Relaxed structures from a DFT study of Au on Si's site at the Lomer edge dislocation in Si (Fd-3m)

They can include metastable forms and reference structures, such as a clean host or a free molecule. Learned potentials proposed many of the starting structures, and made any amorphous part.

The defect in the dipole's cell (AuSi559, charge -1), relaxed in r2SCAN:
560
Lattice="19.118 -19.3038 -1.9265 19.1181 19.3038 1.9234 0 0 15.3992" pbc="T T T"
Si 19.203 -17.246 -0.002
Si 21.219 -15.86 -0.003
Si 17.391 -15.842 -0.002
Si 15.891 -11.687 -0.004
Si 19.634 -11.73 -0.004
Si 23.475 -11.715 -0.005
Si 12.122 -11.572 -0.005
Si 14.044 -10.304 -0.003
Si 17.78 -10.321 -0.004
Si 21.556 -10.328 -0.007
Si 25.453 -10.343 -0.007
Si 8.275 -6.479 0
Si 12.114 -6.478 0
Si 15.824 -6.314 0
Si 19.533 -6.185 -0.003
Si 23.426 -6.101 -0.021
Si 27.38 -5.967 -0.021
Si 31.297 -6.038 0.012
Si 10.194 -5.242 0
Si 6.494 -5.027 0
Si 13.896 -5.026 -0.001
Si 17.573 -4.814 -0.002
Si 21.393 -4.786 -0.006
Si 33.361 -4.744 -0.001
Si 25.322 -4.63 -0.04
Si 29.38 -4.543 -0.032
Si 9.001 -1.245 -0.001
Si 11.381 -1.245 0
Si 5.415 -0.763 0
Si 14.964 -0.762 -0.001
Si 1.549 -0.707 0
Si 18.829 -0.701 0.001
Si 35.916 -0.668 -0.003
Si 22.687 -0.638 0.011
Si 26.569 -0.637 0.047
Si 31.982 -0.56 -0.012
Si 18.854 -18.59 1.924
Si 17.583 -14.484 1.921
Si 21.399 -14.487 1.922
Si 19.534 -13.1 1.92
Si 23.399 -13.121 1.92
Si 15.819 -13.002 1.921
Si 10.194 -9.024 1.925
Si 14.045 -9.021 1.925
Si 17.782 -8.985 1.922
Si 21.563 -8.93 1.912
Si 25.459 -8.902 1.914
Si 29.314 -8.902 1.917
Si 8.264 -7.755 1.925
Si 12.123 -7.755 1.924
Si 15.888 -7.63 1.924
Si 19.625 -7.556 1.92
Si 23.482 -7.53 1.905
Si 27.382 -7.439 1.902
Si 10.191 -3.995 1.925
Si 6.584 -3.725 1.925
Si 13.801 -3.724 1.924
Si 17.381 -3.458 1.924
Si 21.207 -3.425 1.925
Si 25.163 -3.315 1.936
Si 33.473 -3.342 1.922
Si 29.318 -3.1 1.912
Si 8.504 -2.479 1.924
Si 11.879 -2.48 1.925
Si 4.99 -2.098 1.925
Si 15.393 -2.097 1.923
Si 19.186 -2.048 1.924
Si 23.044 -2.008 1.923
Si 35.578 -2.021 1.923
Si 31.577 -1.896 1.921
Si 7.939 1.901 1.924
Si 12.44 1.9 1.924
Si 3.941 2.027 1.924
Si 16.438 2.027 1.925
Si 20.291 2.064 1.928
Si 24.073 2.102 1.932
Si 34.525 2.096 1.92
Si 27.611 2.43 1.908
Si 30.988 2.446 1.908
Si 10.19 3.12 1.924
Si 14.334 3.349 1.924
Si 6.045 3.352 1.923
Si 18.278 3.443 1.926
Si 22.102 3.47 1.932
Si 25.699 3.697 1.921
Si 32.909 3.701 1.917
Si 29.295 3.958 1.913
Si 8.259 7.503 1.922
Si 12.129 7.497 1.923
Si 16.036 7.573 1.924
Si 19.879 7.561 1.922
Si 23.615 7.613 1.921
Si 27.38 7.732 1.92
Si 10.195 8.948 1.921
Si 14.061 8.94 1.924
Si 17.958 8.956 1.923
Si 21.727 8.977 1.923
Si 25.459 8.999 1.922
Si 29.31 9 1.922
Si 23.687 12.987 1.924
Si 16.128 13.134 1.927
Si 19.987 13.104 1.925
Si 18.128 14.495 1.924
Si 21.937 14.484 1.924
Si 27.052 -1.865 1.978
Si 19.204 -17.245 3.848
Si 21.219 -15.858 3.847
Si 17.393 -15.839 3.848
Si 15.889 -11.69 3.848
Si 19.633 -11.73 3.844
Si 23.474 -11.716 3.844
Si 17.778 -10.323 3.847
Si 21.556 -10.329 3.84
Si 25.452 -10.345 3.841
Si 8.274 -6.479 3.85
Si 12.112 -6.478 3.849
Si 15.821 -6.315 3.849
Si 19.526 -6.192 3.847
Si 23.395 -6.155 3.847
Si 27.354 -6.015 3.843
Si 31.28 -6.03 3.845
Si 10.192 -5.242 3.849
Si 6.492 -5.027 3.85
Si 13.893 -5.027 3.849
Si 17.571 -4.817 3.848
Si 21.388 -4.801 3.846
Si 25.283 -4.729 3.845
Si 33.345 -4.739 3.847
Si 29.322 -4.557 3.838
Si 9.001 -1.244 3.849
Si 11.382 -1.245 3.85
Si 5.413 -0.763 3.85
Si 14.968 -0.763 3.848
Si 1.545 -0.707 3.85
Si 18.838 -0.705 3.849
Si 35.91 -0.666 3.847
Si 31.969 -0.547 3.846
Si 7.546 0.549 3.849
Si 12.834 0.548 3.849
Si 3.607 0.672 3.849
Si 16.774 0.672 3.848
Si 20.647 0.715 3.848
Si 34.101 0.766 3.847
Si 30.5 1.234 3.849
Si 10.19 4.584 3.848
Si 14.211 4.747 3.849
Si 6.171 4.753 3.848
Si 18.104 4.812 3.85
Si 25.609 5.008 3.843
Si 33.011 5.008 3.842
Si 29.307 5.215 3.838
Si 12.152 6.047 3.848
Si 8.231 6.052 3.846
Si 16.105 6.172 3.85
Si 23.682 6.301 3.847
Si 27.391 6.458 3.846
Si 31.226 6.455 3.842
Si 17.961 10.345 3.85
Si 21.73 10.312 3.849
Si 25.46 10.283 3.849
Si 19.887 11.736 3.85
Si 23.619 11.674 3.849
Si 22.123 15.842 3.849
Si 18.3 15.868 3.849
Si 20.316 17.251 3.848
Si 12.118 -11.58 3.852
Si 14.04 -10.309 3.85
Si 22.711 -0.662 3.85
Si 26.653 -0.546 3.883
Si 24.519 0.769 3.854
Si 28.116 1.236 3.855
Si 21.916 4.823 3.852
Si 19.969 6.201 3.851
Si 14.067 10.367 3.855
Si 16.047 11.732 3.85
Si 12.151 11.819 3.851
Si 18.854 -18.59 5.773
Si 17.584 -14.482 5.773
Si 21.4 -14.486 5.772
Si 19.536 -13.097 5.772
Si 23.399 -13.119 5.771
Si 15.82 -13.001 5.777
Si 10.193 -9.023 5.776
Si 14.044 -9.021 5.774
Si 17.779 -8.987 5.773
Si 21.551 -8.948 5.771
Si 25.452 -8.917 5.771
Si 29.313 -8.912 5.771
Si 8.263 -7.755 5.775
Si 12.122 -7.754 5.774
Si 15.886 -7.63 5.773
Si 19.621 -7.561 5.772
Si 23.466 -7.56 5.77
Si 27.378 -7.463 5.771
Si 10.191 -3.995 5.774
Si 6.583 -3.724 5.774
Si 13.801 -3.725 5.774
Si 17.382 -3.459 5.772
Si 21.209 -3.432 5.771
Si 25.161 -3.333 5.769
Si 33.47 -3.343 5.772
Si 29.32 -3.109 5.772
Si 8.504 -2.478 5.774
Si 11.88 -2.48 5.774
Si 4.989 -2.098 5.774
Si 15.394 -2.098 5.773
Si 19.19 -2.051 5.772
Si 23.049 -2.016 5.771
Si 35.575 -2.02 5.772
Si 27.061 -1.895 5.772
Si 31.575 -1.894 5.772
Si 7.938 1.902 5.774
Si 12.441 1.9 5.773
Si 3.941 2.028 5.774
Si 16.441 2.026 5.773
Si 20.299 2.058 5.772
Si 24.091 2.101 5.773
Si 34.526 2.099 5.772
Si 27.624 2.478 5.775
Si 30.999 2.468 5.774
Si 10.189 3.121 5.773
Si 14.335 3.348 5.774
Si 6.045 3.353 5.773
Si 18.283 3.439 5.773
Si 22.108 3.465 5.773
Si 25.698 3.715 5.774
Si 32.92 3.714 5.773
Si 29.314 3.988 5.775
Si 8.257 7.501 5.771
Si 12.127 7.496 5.772
Si 16.037 7.571 5.776
Si 19.875 7.566 5.775
Si 23.618 7.611 5.774
Si 27.382 7.73 5.774
Si 10.192 8.947 5.769
Si 14.062 8.936 5.777
Si 17.955 8.958 5.775
Si 21.729 8.976 5.774
Si 25.461 8.998 5.774
Si 29.311 8.999 5.774
Si 23.684 12.988 5.773
Si 16.117 13.136 5.774
Si 19.981 13.105 5.774
Si 18.119 14.496 5.774
Si 21.933 14.484 5.773
Si 19.203 -17.245 7.698
Si 21.219 -15.859 7.697
Si 17.392 -15.84 7.698
Si 15.891 -11.688 7.702
Si 19.633 -11.731 7.701
Si 23.474 -11.717 7.699
Si 12.122 -11.572 7.705
Si 14.044 -10.304 7.701
Si 17.779 -10.321 7.7
Si 21.555 -10.33 7.702
Si 25.452 -10.345 7.702
Si 8.274 -6.478 7.7
Si 12.112 -6.478 7.699
Si 15.821 -6.314 7.698
Si 19.526 -6.192 7.696
Si 23.394 -6.156 7.693
Si 27.354 -6.016 7.698
Si 31.28 -6.031 7.698
Si 10.192 -5.241 7.699
Si 6.492 -5.027 7.699
Si 13.894 -5.027 7.698
Si 17.571 -4.817 7.697
Si 21.388 -4.801 7.697
Si 25.283 -4.731 7.692
Si 33.345 -4.739 7.698
Si 29.322 -4.558 7.704
Si 9.001 -1.244 7.698
Si 11.382 -1.245 7.699
Si 5.413 -0.763 7.699
Si 14.968 -0.763 7.697
Si 1.545 -0.707 7.699
Si 18.838 -0.705 7.696
Si 22.71 -0.662 7.693
Si 35.91 -0.666 7.697
Si 26.653 -0.547 7.663
Si 31.969 -0.547 7.699
Si 7.546 0.549 7.699
Si 12.834 0.548 7.698
Si 3.607 0.673 7.699
Si 16.774 0.672 7.697
Si 20.647 0.715 7.696
Si 24.519 0.768 7.692
Si 34.101 0.766 7.696
Si 28.116 1.234 7.695
Si 30.5 1.233 7.699
Si 10.189 4.584 7.698
Si 14.21 4.747 7.698
Si 6.171 4.753 7.698
Si 18.105 4.809 7.696
Si 21.917 4.821 7.696
Si 25.61 5.006 7.706
Si 33.011 5.008 7.704
Si 29.305 5.21 7.714
Si 12.15 6.048 7.698
Si 8.23 6.052 7.698
Si 16.108 6.167 7.698
Si 19.97 6.199 7.696
Si 23.683 6.299 7.701
Si 27.391 6.456 7.702
Si 31.224 6.452 7.706
Si 17.958 10.347 7.7
Si 21.727 10.313 7.699
Si 25.459 10.284 7.699
Si 14.059 10.374 7.699
Si 16.042 11.735 7.699
Si 19.884 11.737 7.699
Si 23.617 11.674 7.698
Si 12.136 11.83 7.698
Si 22.121 15.842 7.698
Si 18.297 15.868 7.699
Si 20.313 17.252 7.698
Si 18.857 -18.591 9.622
Si 17.582 -14.485 9.624
Si 21.399 -14.488 9.623
Si 19.533 -13.101 9.624
Si 23.398 -13.122 9.623
Si 15.819 -13.004 9.626
Si 10.194 -9.021 9.625
Si 14.047 -9.017 9.625
Si 17.783 -8.983 9.624
Si 21.562 -8.932 9.629
Si 25.459 -8.903 9.627
Si 29.314 -8.903 9.625
Si 8.263 -7.754 9.625
Si 12.124 -7.753 9.624
Si 15.89 -7.627 9.624
Si 19.626 -7.556 9.624
Si 23.48 -7.533 9.634
Si 27.382 -7.44 9.64
Si 10.191 -3.994 9.624
Si 6.584 -3.724 9.624
Si 13.801 -3.724 9.623
Si 17.38 -3.458 9.621
Si 21.206 -3.426 9.618
Si 25.161 -3.319 9.601
Si 33.474 -3.342 9.623
Si 29.319 -3.102 9.631
Si 8.504 -2.478 9.623
Si 11.879 -2.479 9.624
Si 4.99 -2.098 9.624
Si 15.393 -2.096 9.623
Si 19.186 -2.048 9.622
Si 23.043 -2.008 9.619
Si 35.578 -2.021 9.621
Si 27.052 -1.872 9.565
Si 31.577 -1.896 9.623
Si 7.938 1.902 9.623
Si 12.44 1.9 9.623
Si 3.941 2.028 9.624
Si 16.437 2.027 9.621
Si 20.29 2.064 9.617
Si 24.075 2.1 9.615
Si 34.525 2.096 9.624
Si 27.608 2.419 9.647
Si 30.988 2.444 9.642
Si 10.189 3.121 9.623
Si 14.333 3.349 9.623
Si 6.045 3.353 9.623
Si 18.278 3.442 9.621
Si 22.102 3.467 9.616
Si 25.701 3.694 9.629
Si 32.909 3.701 9.629
Si 29.292 3.952 9.64
Si 8.257 7.501 9.624
Si 12.127 7.495 9.624
Si 16.038 7.569 9.621
Si 19.879 7.559 9.625
Si 23.615 7.612 9.626
Si 27.38 7.732 9.627
Si 10.193 8.946 9.627
Si 14.063 8.934 9.62
Si 17.958 8.954 9.623
Si 21.728 8.976 9.624
Si 25.459 8.999 9.624
Si 29.31 9 9.625
Si 23.684 12.988 9.623
Si 16.117 13.137 9.624
Si 19.981 13.105 9.623
Si 18.119 14.496 9.623
Si 21.933 14.485 9.623
Si 19.203 -17.247 11.548
Si 21.218 -15.86 11.547
Si 17.39 -15.843 11.548
Si 15.891 -11.687 11.549
Si 19.634 -11.73 11.549
Si 23.475 -11.715 11.548
Si 12.121 -11.573 11.549
Si 14.044 -10.305 11.549
Si 17.78 -10.32 11.549
Si 21.556 -10.328 11.549
Si 25.453 -10.343 11.549
Si 8.275 -6.478 11.549
Si 12.114 -6.477 11.548
Si 15.825 -6.312 11.548
Si 19.533 -6.185 11.547
Si 31.298 -6.04 11.531
Si 10.194 -5.241 11.549
Si 6.494 -5.027 11.549
Si 13.896 -5.026 11.548
Si 17.574 -4.813 11.548
Si 21.393 -4.786 11.549
Si 33.361 -4.744 11.546
Si 9 -1.244 11.548
Si 11.381 -1.245 11.549
Si 5.415 -0.763 11.549
Si 14.964 -0.762 11.547
Si 1.549 -0.707 11.549
Si 18.827 -0.702 11.545
Si 35.917 -0.668 11.547
Si 22.683 -0.639 11.532
Si 26.563 -0.65 11.497
Si 7.547 0.549 11.548
Si 12.831 0.549 11.548
Si 3.609 0.672 11.549
Si 16.767 0.674 11.547
Si 20.63 0.724 11.541
Si 24.52 0.755 11.518
Si 34.103 0.759 11.546
Si 10.19 4.584 11.549
Si 14.211 4.747 11.548
Si 6.171 4.752 11.549
Si 18.105 4.81 11.548
Si 12.152 6.047 11.549
Si 8.231 6.052 11.55
Si 16.106 6.17 11.548
Si 19.975 6.191 11.55
Si 23.682 6.295 11.549
Si 17.961 10.344 11.547
Si 21.729 10.313 11.548
Si 25.459 10.285 11.549
Si 14.067 10.365 11.542
Si 16.047 11.731 11.547
Si 19.886 11.736 11.548
Si 23.617 11.675 11.548
Si 12.152 11.818 11.544
Si 22.123 15.843 11.548
Si 18.3 15.868 11.548
Si 20.316 17.252 11.547
Si 23.422 -6.106 11.558
Si 27.38 -5.968 11.562
Si 25.317 -4.638 11.574
Si 29.38 -4.545 11.574
Si 31.983 -0.561 11.558
Si 28.076 1.141 11.573
Si 30.475 1.192 11.559
Si 21.924 4.808 11.551
Si 25.607 5 11.552
Si 33.01 5.005 11.552
Si 29.303 5.209 11.556
Si 27.388 6.453 11.55
Si 31.223 6.45 11.55
Si 18.857 -18.592 13.473
Si 17.582 -14.485 13.472
Si 21.399 -14.488 13.472
Si 19.533 -13.101 13.472
Si 23.399 -13.122 13.471
Si 15.818 -13.004 13.472
Si 10.194 -9.021 13.473
Si 14.048 -9.017 13.472
Si 17.784 -8.982 13.472
Si 21.564 -8.928 13.471
Si 25.46 -8.899 13.471
Si 29.317 -8.9 13.471
Si 8.264 -7.754 13.474
Si 12.124 -7.753 13.473
Si 15.89 -7.626 13.473
Si 19.627 -7.553 13.471
Si 23.482 -7.528 13.47
Si 27.385 -7.44 13.47
Si 10.192 -3.995 13.474
Si 6.587 -3.725 13.474
Si 13.799 -3.725 13.474
Si 17.373 -3.457 13.473
Si 21.186 -3.416 13.471
Si 33.528 -3.35 13.472
Si 25.127 -3.143 13.46
Si 29.426 -3.064 13.469
Si 8.506 -2.479 13.473
Si 11.879 -2.479 13.474
Si 4.995 -2.098 13.474
Si 15.388 -2.096 13.473
Si 19.173 -2.041 13.473
Si 22.997 -1.968 13.47
Si 35.608 -2.027 13.472
Au 27.224 -1.918 13.475
Si 31.643 -1.937 13.472
Si 7.939 1.901 13.474
Si 12.44 1.9 13.473
Si 3.941 2.027 13.474
Si 16.438 2.027 13.473
Si 20.293 2.061 13.473
Si 24.101 2.065 13.474
Si 34.523 2.093 13.472
Si 27.606 2.419 13.477
Si 30.983 2.44 13.474
Si 10.189 3.12 13.473
Si 14.334 3.348 13.473
Si 6.045 3.352 13.473
Si 18.28 3.441 13.473
Si 22.121 3.445 13.473
Si 25.696 3.69 13.474
Si 32.905 3.696 13.473
Si 29.289 3.949 13.474
Si 8.259 7.503 13.474
Si 12.129 7.496 13.474
Si 16.036 7.572 13.473
Si 19.878 7.56 13.473
Si 23.615 7.61 13.473
Si 27.379 7.732 13.473
Si 10.195 8.947 13.475
Si 14.061 8.94 13.473
Si 17.958 8.955 13.473
Si 21.728 8.976 13.473
Si 25.458 8.999 13.473
Si 29.31 9 13.473
Si 23.686 12.988 13.472
Si 16.127 13.134 13.47
Si 19.987 13.105 13.472
Si 18.127 14.495 13.473
Si 21.937 14.485 13.473
Si 7.547 0.549 15.399
Si 12.832 0.549 15.398
Si 3.609 0.672 15.399
Si 16.768 0.674 15.399
Si 20.632 0.724 15.403
Si 24.523 0.757 15.431
Si 34.103 0.759 15.397
Si 28.077 1.151 15.386
Si 30.474 1.194 15.391
Si 10.191 4.584 15.398
Si 14.211 4.747 15.398
Si 6.172 4.752 15.398
Si 18.105 4.811 15.398
Si 21.923 4.809 15.395
Si 25.607 5 15.395
Si 33.009 5.005 15.394
Si 29.303 5.209 15.391
Si 12.153 6.047 15.398
Si 8.231 6.052 15.398
Si 16.107 6.171 15.399
Si 19.975 6.192 15.397
Si 23.682 6.296 15.397
Si 27.388 6.453 15.396
Si 31.223 6.45 15.395
Si 17.96 10.346 15.398
Si 21.728 10.313 15.397
Si 25.459 10.285 15.397
Si 14.062 10.375 15.398
Si 16.047 11.735 15.398
Si 19.886 11.738 15.398
Si 23.618 11.675 15.397
Si 12.146 11.834 15.398
Si 22.132 15.842 15.398
Si 18.323 15.865 15.398
Si 20.329 17.251 15.398
